Relaxed point defects in Sr6Mn2Fe2O13 (P4/mmm)

Each is one defect in a periodic cell, named by the atoms that it adds and removes. Nearby atoms may have rearranged, and its site needn't be the most stable one. Unless it was free, the lattice is the bulk crystal's, which may come from another functional.

One interstitial O atom (Fe4Mn4O27Sr12), relaxed in r2SCAN+U with the lattice free:
47
Lattice="-3.8272 -3.8272 0 -7.6546 0.0002 0 -15.3092 0.0004 -20.2185" pbc="T T T"
O -22.968 -1.917 -18.319
O -19.135 -1.917 -18.319
O -21.052 0 -18.319
Mn -19.138 -0.003 -18.297
O -17.224 -0.006 -18.319
Mn -15.311 -0.003 -18.297
Sr -21.052 -1.917 -16.603
Sr -17.224 -1.917 -16.56
O -19.138 -0.003 -16.393
O -15.311 -0.003 -16.393
O -13.397 -1.917 -14.171
O -17.224 -1.917 -14.037
Sr -15.311 -0.003 -13.88
Sr -11.483 -0.003 -13.88
Fe -13.397 -1.917 -12.256
Fe -17.224 -1.917 -12.06
O -13.397 -3.72 -11.946
O -15.2 -1.917 -11.946
O -11.594 -1.917 -11.946
O -13.397 -0.114 -11.946
O -17.224 -1.917 -10.118
Sr -15.311 -0.003 -10.118
Sr -11.483 -0.003 -10.118
O -13.397 -3.72 -8.291
O -15.2 -1.917 -8.291
O -11.594 -1.917 -8.291
O -13.397 -0.114 -8.291
Fe -9.57 -1.917 -8.177
Fe -13.397 -1.917 -7.98
Sr -11.483 -0.003 -6.357
Sr -7.656 -0.003 -6.357
O -9.57 -1.917 -6.2
O -13.397 -1.917 -6.066
O -7.656 -0.003 -3.844
O -3.829 -0.003 -3.844
Sr -9.57 -1.917 -3.677
Sr -5.742 -1.917 -3.634
O -7.659 -1.917 -1.917
O -3.826 -1.917 -1.917
Mn -7.656 -0.003 -1.939
O -5.742 -0.001 -1.917
Mn -3.829 -0.003 -1.939
O -1.915 -0.006 -1.917
Sr -9.57 -1.917 -0.009
Sr -5.742 -1.917 -0.009
O -7.656 -0.003 -0.009
O -3.829 -0.003 -0.009
